Relaxed structures: Pbam Bi2Al4O9(001) on Pm-3m SrTiO3(100)

1 cell of Bi2Al4O9(001) on 4 of SrTiO3(100), with [010] along [010]; the film is strained by +1.4% and −3.7% in the plane and +0.9% along its normal. The learned potential PET-MAD placed the film on the substrate, for up to three pairs of terminations. DFT then relaxed up to 6 Å on each side of the interface, with the rest of the substrate held and the rest of the film rigid, and the same atoms of each slab alone.

The interface (32 Al, 16 Bi, 132 O, 20 Sr and 20 Ti atoms), relaxed in r2SCAN+rVV10:
220
Lattice="7.804 0 0 0 7.804 0 0 0 56" pbc="T T F"
O 1.948 1.948 6.879
O 5.85 1.948 6.879
O 1.948 5.85 6.879
O 5.85 5.85 6.879
Sr 0.004 0.002 7.087
Sr 3.906 0.002 7.087
Sr 0.004 3.904 7.087
Sr 3.906 3.904 7.087
O 3.901 1.949 8.825
O 7.803 1.949 8.825
Ti 1.952 1.952 8.779
Ti 5.854 1.952 8.779
O 1.95 3.9 8.824
O 5.852 3.9 8.824
Ti 1.952 5.854 8.779
O 3.901 5.851 8.825
Ti 5.854 5.854 8.779
O 7.803 5.851 8.825
O 1.95 7.802 8.824
O 5.852 7.802 8.824
Sr 0.002 0.001 10.833
Sr 3.904 0.001 10.833
O 1.95 1.949 10.79
O 5.852 1.949 10.79
Sr 0.002 3.903 10.833
Sr 3.904 3.903 10.833
O 1.95 5.851 10.79
O 5.852 5.851 10.79
O 1.951 0 12.725
O 5.853 0 12.725
O 0 1.951 12.725
Ti 1.951 1.951 12.725
O 3.902 1.951 12.725
Ti 5.853 1.951 12.725
O 1.951 3.902 12.725
O 5.853 3.902 12.725
O 0 5.853 12.725
Ti 1.951 5.853 12.725
O 3.902 5.853 12.725
Ti 5.853 5.853 12.725
Sr 0 0 14.676
Sr 3.902 0 14.676
O 1.951 1.951 14.676
O 5.853 1.951 14.676
Sr 0 3.902 14.676
Sr 3.902 3.902 14.676
O 1.951 5.853 14.676
O 5.853 5.853 14.676
O 1.951 0 16.627
O 5.853 0 16.627
O 0 1.951 16.627
Ti 1.951 1.951 16.627
O 3.902 1.951 16.627
Ti 5.853 1.951 16.627
O 1.951 3.902 16.627
O 5.853 3.902 16.627
O 0 5.853 16.627
Ti 1.951 5.853 16.627
O 3.902 5.853 16.627
Ti 5.853 5.853 16.627
Sr 0 0 18.578
Sr 3.902 0 18.578
O 1.951 1.951 18.578
O 5.853 1.951 18.578
Sr 0 3.902 18.578
Sr 3.902 3.902 18.578
O 1.951 5.853 18.578
O 5.853 5.853 18.578
O 1.935 3.917 20.444
O 5.837 7.802 20.425
O 0.004 1.943 20.52
Ti 1.954 1.935 20.496
Ti 5.859 1.921 20.5
O 3.906 1.974 20.529
Ti 1.953 5.82 20.526
O 3.895 5.843 20.521
Ti 5.855 5.852 20.533
O 7.802 5.875 20.528
O 1.965 0.026 20.58
O 5.867 3.892 20.591
O 5.876 1.74 22.471
O 1.96 2.168 22.467
Sr 0.028 3.886 22.502
Sr 3.892 3.889 22.494
O 1.937 5.79 22.483
O 5.826 5.98 22.468
Sr 7.802 7.74 22.534
Sr 3.929 7.759 22.517
O 5.837 3.869 24.049
O 1.948 0.112 24.116
Ti 5.919 1.825 24.312
Ti 2.017 1.928 24.29
O 3.89 1.998 24.436
Ti 5.856 5.653 24.395
Ti 1.958 5.845 24.415
O 7.748 5.816 24.43
O 3.881 5.942 24.441
O 7.798 2.018 24.453
O 1.924 4.01 24.547
O 5.818 0.02 24.566
O 5.752 5.146 26.34
O 1.852 6.522 26.321
Bi 4.005 6.93 26.632
Bi 0.102 4.742 26.668
O 2.738 0.842 27.569
O 6.634 3.029 27.575
O 3.57 4.998 27.666
O 7.476 6.673 27.675
Al 5.141 4.084 27.798
Al 1.249 7.588 27.788
O 0.47 0.978 29.007
Al 3.751 1.242 28.978
Al 7.65 2.621 28.979
O 4.37 2.888 29.01
O 1.103 3.887 28.952
O 5.018 7.798 28.978
Al 2.482 4.976 29.066
Al 6.381 6.699 29.072
O 5.806 5.03 29.212
O 1.909 6.644 29.208
Al 1.196 0.011 30.469
O 2.774 1.07 30.472
O 6.68 2.801 30.473
Al 5.096 3.856 30.472
O 3.433 4.8 30.561
O 7.343 6.867 30.56
Bi 7.766 5.242 31.906
Bi 3.867 6.433 31.899
O 0.637 1.085 31.951
Bi 6.308 1.284 31.966
Bi 2.408 2.577 31.972
O 4.537 2.781 31.951
O 5.655 4.951 31.957
O 1.755 6.718 31.957
O 2.827 0.989 33.362
O 6.71 2.858 33.374
Al 5.108 3.882 33.44
O 3.505 4.908 33.373
O 7.391 6.778 33.364
Al 1.207 7.786 33.439
O 0.503 1.034 34.808
Al 3.845 1.165 34.807
Al 7.742 2.696 34.81
O 4.384 2.836 34.81
O 1.208 3.881 34.809
O 5.837 4.927 34.81
Al 2.474 5.069 34.809
Al 6.374 6.599 34.809
O 1.901 6.727 34.808
O 5.106 7.78 34.805
O 6.71 2.857 36.246
Al 5.108 3.882 36.18
O 3.502 4.907 36.246
Al 1.208 7.785 36.177
O 2.829 0.987 36.254
O 7.393 6.778 36.254
O 0.644 1.065 37.67
Bi 6.329 1.294 37.674
Bi 2.42 2.557 37.67
O 4.544 2.805 37.673
O 5.676 4.955 37.673
Bi 7.796 5.207 37.672
Bi 3.89 6.469 37.672
O 1.768 6.701 37.672
O 2.827 0.989 39.088
O 6.71 2.858 39.1
O 3.505 4.908 39.099
O 7.391 6.778 39.09
Al 5.108 3.882 39.166
Al 1.207 7.786 39.165
O 0.503 1.034 40.534
Al 3.845 1.165 40.533
Al 7.742 2.696 40.536
O 4.384 2.836 40.536
O 1.208 3.881 40.535
O 5.837 4.927 40.536
Al 2.474 5.069 40.535
Al 6.374 6.599 40.535
O 1.901 6.727 40.534
O 5.106 7.78 40.531
Al 5.108 3.882 41.906
Al 1.208 7.785 41.903
O 2.829 0.987 41.98
O 6.71 2.857 41.972
O 3.502 4.907 41.972
O 7.393 6.778 41.98
O 0.644 1.065 43.396
Bi 6.329 1.294 43.4
Bi 2.42 2.557 43.396
O 4.544 2.805 43.399
O 5.676 4.955 43.399
Bi 7.796 5.207 43.398
Bi 3.89 6.469 43.398
O 1.768 6.701 43.398
O 2.834 0.941 44.765
O 6.743 2.92 44.765
Al 5.117 3.886 44.868
O 3.534 4.954 44.884
O 7.435 6.716 44.886
Al 1.212 7.779 44.872
O 0.573 1.144 46.137
O 4.477 2.717 46.135
O 1.172 3.976 46.133
O 5.067 7.684 46.122
Al 3.847 1.089 46.206
Al 7.749 2.775 46.209
Al 2.476 5.103 46.324
Al 6.374 6.564 46.326
O 5.834 4.878 46.392
O 1.926 6.787 46.393
Al 1.208 0.207 47.55
Al 5.11 3.656 47.549
O 2.841 1.152 47.683
O 6.745 2.714 47.689
O 3.402 4.54 47.732
O 7.296 7.135 47.735
Bi 6.534 0.982 48.944
Bi 2.624 2.888 48.931
O 0.787 1.021 49.126
O 4.683 2.84 49.123

The strained slab of Pbam Bi2Al4O9(001) alone (32 Al, 16 Bi and 72 O atoms), relaxed in r2SCAN+rVV10:
120
Lattice="7.804 0 0 0 7.804 0 0 0 36" pbc="T T F"
O 5.524 4.939 6.552
O 1.623 6.721 6.552
Bi 7.587 4.883 6.746
Bi 3.686 6.779 6.749
O 2.904 0.638 7.929
O 6.809 3.223 7.93
O 3.465 5.044 7.994
O 7.367 6.617 7.992
Al 5.102 4.105 8.124
Al 1.2 7.557 8.123
O 0.475 0.977 9.272
Al 3.825 1.199 9.348
Al 7.728 2.659 9.35
O 4.379 2.88 9.271
O 5.113 0.053 9.547
Al 2.455 4.987 9.466
O 5.741 5.038 9.538
O 1.839 6.624 9.537
Al 6.357 6.674 9.464
O 1.213 3.803 9.554
Al 1.198 0.001 10.8
O 2.759 1.073 10.779
O 6.662 2.786 10.781
Al 5.1 3.857 10.801
O 3.47 4.827 10.904
O 7.373 6.832 10.902
O 0.632 1.08 12.26
Bi 6.296 1.273 12.28
Bi 2.396 2.581 12.282
O 4.533 2.779 12.259
O 5.679 4.939 12.285
Bi 7.796 5.217 12.262
Bi 3.897 6.449 12.257
O 1.776 6.72 12.285
O 2.829 0.985 13.686
O 6.712 2.854 13.698
O 3.508 4.904 13.697
O 7.394 6.774 13.687
Al 5.11 3.878 13.764
Al 1.209 7.782 13.763
O 0.505 1.03 15.132
Al 3.847 1.162 15.131
Al 7.744 2.692 15.133
O 4.386 2.832 15.134
O 1.21 3.877 15.133
O 5.839 4.923 15.134
Al 2.477 5.065 15.132
Al 6.376 6.596 15.133
O 1.903 6.723 15.132
O 5.108 7.777 15.128
Al 5.11 3.878 16.503
Al 1.21 7.781 16.5
O 2.831 0.984 16.577
O 6.712 2.853 16.57
O 3.504 4.904 16.57
O 7.395 6.774 16.577
O 0.646 1.061 17.994
Bi 6.331 1.29 17.997
Bi 2.422 2.553 17.994
O 4.546 2.801 17.997
O 5.678 4.951 17.997
Bi 7.799 5.204 17.996
Bi 3.892 6.465 17.996
O 1.77 6.697 17.995
O 2.829 0.985 19.412
O 6.712 2.854 19.424
O 3.508 4.904 19.423
O 7.394 6.774 19.413
Al 5.11 3.878 19.49
Al 1.209 7.782 19.489
O 0.505 1.03 20.858
Al 3.847 1.162 20.857
Al 7.744 2.692 20.86
O 4.386 2.832 20.86
O 1.21 3.877 20.859
O 5.839 4.923 20.86
Al 2.477 5.065 20.859
Al 6.376 6.596 20.859
O 1.903 6.723 20.858
O 5.108 7.777 20.855
Al 5.11 3.878 22.229
Al 1.21 7.781 22.226
O 2.831 0.984 22.303
O 6.712 2.853 22.296
O 3.504 4.904 22.296
O 7.395 6.774 22.303
O 0.646 1.061 23.72
Bi 6.331 1.29 23.723
Bi 2.422 2.553 23.72
O 4.546 2.801 23.723
O 5.678 4.951 23.723
Bi 7.799 5.204 23.722
Bi 3.892 6.465 23.722
O 1.77 6.697 23.721
O 2.836 0.937 25.089
O 6.745 2.916 25.088
Al 5.119 3.883 25.191
O 3.537 4.95 25.208
O 7.437 6.712 25.209
Al 1.214 7.776 25.195
O 5.069 7.681 26.446
O 0.575 1.141 26.461
Al 3.849 1.085 26.53
O 4.48 2.714 26.459
Al 7.751 2.771 26.533
O 1.174 3.973 26.456
Al 2.478 5.099 26.648
Al 6.376 6.56 26.649
O 5.836 4.874 26.715
O 1.928 6.783 26.717
Al 1.211 0.203 27.873
Al 5.112 3.652 27.872
O 2.843 1.148 28.006
O 6.748 2.71 28.013
O 3.404 4.537 28.056
O 7.298 7.131 28.059
Bi 6.536 0.978 29.268
Bi 2.626 2.884 29.254
O 0.789 1.017 29.449
O 4.685 2.836 29.447

The interface (32 Al, 16 Bi, 132 O, 20 Sr and 20 Ti atoms), relaxed in r2SCAN+rVV10:
220
Lattice="7.804 0 0 0 7.804 0 0 0 56" pbc="T T F"
O 1.989 0.035 6.76
O 5.891 0.035 6.76
O 0.046 1.979 6.766
O 3.948 1.979 6.766
O 1.989 3.937 6.76
O 5.891 3.937 6.76
O 0.046 5.881 6.766
O 3.948 5.881 6.766
Ti 1.89 1.905 6.854
Ti 5.792 1.905 6.854
Ti 1.89 5.806 6.854
Ti 5.792 5.806 6.854
Sr 3.867 3.886 8.594
Sr 7.769 3.886 8.594
Sr 3.867 7.787 8.594
Sr 7.769 7.787 8.594
O 1.97 1.957 8.694
O 5.872 1.957 8.694
O 1.97 5.859 8.694
O 5.872 5.859 8.694
O 1.979 0.001 10.645
O 5.881 0.001 10.645
O 0.022 1.952 10.645
O 3.924 1.952 10.645
O 1.979 3.902 10.645
O 5.881 3.902 10.645
O 0.022 5.854 10.645
O 3.924 5.854 10.645
Ti 1.908 1.948 10.662
Ti 5.81 1.948 10.662
Ti 1.908 5.85 10.662
Ti 5.81 5.85 10.662
Sr 0 0 12.584
Sr 3.902 0 12.584
O 1.951 1.951 12.584
O 5.853 1.951 12.584
Sr 0 3.902 12.584
Sr 3.902 3.902 12.584
O 1.951 5.853 12.584
O 5.853 5.853 12.584
O 1.951 0 14.535
O 5.853 0 14.535
O 0 1.951 14.535
Ti 1.951 1.951 14.535
O 3.902 1.951 14.535
Ti 5.853 1.951 14.535
O 1.951 3.902 14.535
O 5.853 3.902 14.535
O 0 5.853 14.535
Ti 1.951 5.853 14.535
O 3.902 5.853 14.535
Ti 5.853 5.853 14.535
Sr 0 0 16.486
Sr 3.902 0 16.486
O 1.951 1.951 16.486
O 5.853 1.951 16.486
Sr 0 3.902 16.486
Sr 3.902 3.902 16.486
O 1.951 5.853 16.486
O 5.853 5.853 16.486
O 1.951 0 18.437
O 5.853 0 18.437
O 0 1.951 18.437
Ti 1.951 1.951 18.437
O 3.902 1.951 18.437
Ti 5.853 1.951 18.437
O 1.951 3.902 18.437
O 5.853 3.902 18.437
O 0 5.853 18.437
Ti 1.951 5.853 18.437
O 3.902 5.853 18.437
Ti 5.853 5.853 18.437
Sr 0.013 0.02 20.345
Sr 3.911 3.88 20.345
Sr 3.896 0.022 20.351
O 1.954 1.929 20.361
O 5.858 1.972 20.361
Sr 7.802 3.878 20.351
O 5.843 5.844 20.402
O 1.944 5.864 20.401
O 0.006 1.913 22.298
O 3.908 1.987 22.295
O 1.93 3.906 22.299
Ti 5.864 5.874 22.348
O 5.831 7.799 22.303
Ti 5.864 1.931 22.383
Ti 1.963 1.966 22.385
O 5.87 3.923 22.372
Ti 1.962 5.828 22.356
O 3.892 5.822 22.372
O 7.792 5.885 22.366
O 1.969 7.783 22.375
Sr 0.079 0.04 24.09
Sr 3.855 0.022 24.145
Sr 3.985 3.858 24.091
Sr 7.756 3.877 24.138
O 5.865 1.926 24.243
O 1.968 1.98 24.244
O 1.902 5.762 24.356
O 5.812 5.939 24.362
O 7.74 4.899 26.377
O 3.839 6.776 26.376
Bi 2.056 5.005 26.622
Bi 5.961 6.665 26.616
O 4.982 0.783 27.707
O 1.081 3.091 27.707
O 5.587 4.882 27.72
O 1.687 6.787 27.724
Al 7.304 4.004 27.934
Al 3.405 7.67 27.933
O 2.616 0.99 29.135
Al 5.933 1.213 29.126
Al 2.031 2.658 29.127
O 6.519 2.88 29.136
Al 4.597 4.969 29.228
Al 0.694 6.705 29.229
O 7.203 0.028 29.299
O 3.298 3.847 29.29
O 0.101 5.046 29.285
O 4.01 6.63 29.285
O 4.908 1.052 30.591
O 1.01 2.821 30.593
Al 7.24 3.876 30.598
Al 3.338 7.797 30.597
O 5.615 4.851 30.67
O 1.716 6.817 30.668
Bi 6.031 6.46 32.045
O 2.763 1.075 32.061
Bi 0.628 1.29 32.062
Bi 4.532 2.574 32.066
O 6.665 2.794 32.06
O 0.009 4.954 32.072
Bi 2.127 5.216 32.052
O 3.91 6.717 32.072
O 4.959 0.99 33.476
O 1.038 2.86 33.488
O 5.638 4.91 33.486
O 1.72 6.78 33.477
Al 7.24 3.884 33.554
Al 3.339 7.788 33.553
O 2.635 1.036 34.922
Al 5.977 1.167 34.92
Al 2.07 2.698 34.923
O 6.516 2.838 34.924
O 3.34 3.883 34.922
O 0.165 4.929 34.923
Al 4.606 5.071 34.922
Al 0.702 6.601 34.922
O 4.033 6.729 34.921
O 7.238 7.782 34.918
Al 7.24 3.884 36.293
Al 3.34 7.787 36.29
O 4.961 0.989 36.367
O 1.038 2.858 36.359
O 5.634 4.909 36.36
O 1.721 6.78 36.367
O 2.776 1.067 37.784
Bi 0.657 1.296 37.787
Bi 4.552 2.559 37.783
O 6.676 2.807 37.786
O 0.004 4.957 37.786
Bi 2.125 5.209 37.785
Bi 6.022 6.471 37.785
O 3.9 6.703 37.785
O 4.959 0.99 39.202
O 1.038 2.86 39.214
O 5.638 4.91 39.212
O 1.72 6.78 39.203
Al 7.24 3.884 39.28
Al 3.339 7.788 39.279
O 2.635 1.036 40.648
Al 5.977 1.167 40.647
Al 2.07 2.698 40.649
O 6.516 2.838 40.65
O 3.34 3.883 40.648
O 0.165 4.929 40.65
Al 4.606 5.071 40.648
Al 0.702 6.601 40.649
O 4.033 6.729 40.647
O 7.238 7.782 40.644
Al 7.24 3.884 42.019
Al 3.34 7.787 42.016
O 4.961 0.989 42.093
O 1.038 2.858 42.085
O 5.634 4.909 42.086
O 1.721 6.78 42.093
O 2.776 1.067 43.51
Bi 0.657 1.296 43.513
Bi 4.552 2.559 43.509
O 6.676 2.807 43.513
O 0.004 4.957 43.512
Bi 2.125 5.209 43.511
Bi 6.022 6.471 43.511
O 3.9 6.703 43.511
O 4.966 0.943 44.879
O 1.071 2.922 44.878
Al 7.249 3.888 44.981
O 5.667 4.956 44.998
O 1.763 6.718 44.999
Al 3.344 7.781 44.985
O 6.61 2.719 46.248
O 3.304 3.978 46.246
O 7.199 7.686 46.236
O 2.705 1.146 46.251
Al 5.979 1.091 46.32
Al 2.077 2.777 46.323
Al 4.608 5.105 46.438
Al 0.702 6.566 46.439
O 0.162 4.88 46.505
O 4.058 6.789 46.507
Al 3.341 0.209 47.663
Al 7.242 3.658 47.662
O 4.973 1.154 47.796
O 1.074 2.716 47.803
O 5.534 4.542 47.846
O 1.624 7.137 47.849
Bi 4.756 2.89 49.044
Bi 0.862 0.984 49.057
O 2.919 1.022 49.239
O 6.815 2.842 49.236
